Relaxed crystal structures

Pd6ZnBi (P4/mmm), relaxed in r2SCAN:
{"group": "P4/mmm", "cell": {"a": 4.009, "c": 7.892}, "sites": [["Pd", "1a", 0, 0, 0], ["Pd", "1b", 0, 0, 0.5], ["Pd", "4i", 0, 0.5, 0.2348], ["Zn", "1c", 0.5, 0.5, 0], ["Bi", "1d", 0.5, 0.5, 0.5]]}

SmPd5As (P4/mmm), relaxed in r2SCAN:
{"group": "P4/mmm", "cell": {"a": 4.106, "c": 7.15}, "sites": [["Sm", "1a", 0, 0, 0], ["Pd", "1c", 0.5, 0.5, 0], ["Pd", "4i", 0, 0.5, 0.2948], ["As", "1d", 0.5, 0.5, 0.5]]}

Pd4InAs (Pnma), relaxed in r2SCAN:
{"group": "Pnma", "cell": {"a": 6.934, "b": 3.447, "c": 16.323}, "sites": [["Pd", "4c", 0.0401, 0.25, 0.2069], ["Pd", "4c", 0.0219, 0.25, 0.934], ["Pd", "4c", 0.123, 0.25, 0.447], ["Pd", "4c", 0.1391, 0.25, 0.6538], ["In", "4c", 0.2684, 0.25, 0.81], ["As", "4c", 0.2475, 0.25, 0.0564]]}

Pd4InAs (Pmc21), relaxed in r2SCAN:
{"group": "Pmc2_1", "cell": {"a": 4.13, "b": 7.922, "c": 5.946}, "sites": [["Pd", "2a", 0, 0.7959, 0.84], ["Pd", "2a", 0, 0.4394, 0.9765], ["In", "2a", 0, 0.869, 0.2827], ["Pd", "2b", 0.5, 0.6693, 0.1416], ["Pd", "2b", 0.5, 0.0551, 0.0674], ["As", "2b", 0.5, 0.6396, 0.7222]]}

Y2Pd3Ga4 (Cmce), relaxed in r2SCAN:
{"group": "Cmce", "cell": {"a": 5.717, "b": 15.063, "c": 7.528}, "sites": [["Y", "8f", 0, 0.11, 0.4088], ["Pd", "4a", 0, 0, 0], ["Pd", "8e", 0.25, 0.2685, 0.25], ["Ga", "8e", 0.25, 0.439, 0.25], ["Ga", "8f", 0, 0.178, 0.0196]]}

Y2Pd3Ga4 (Pbcn), relaxed in r2SCAN:
{"group": "Pbcn", "cell": {"a": 7.636, "b": 5.65, "c": 14.931}, "sites": [["Y", "8d", 0.1012, 0.1878, 0.1424], ["Pd", "4c", 0, 0.6583, 0.25], ["Pd", "8d", 0.2115, 0.0293, 0.4776], ["Ga", "8d", 0.017, 0.3129, 0.5667], ["Ga", "8d", 0.2449, 0.0875, 0.814]]}
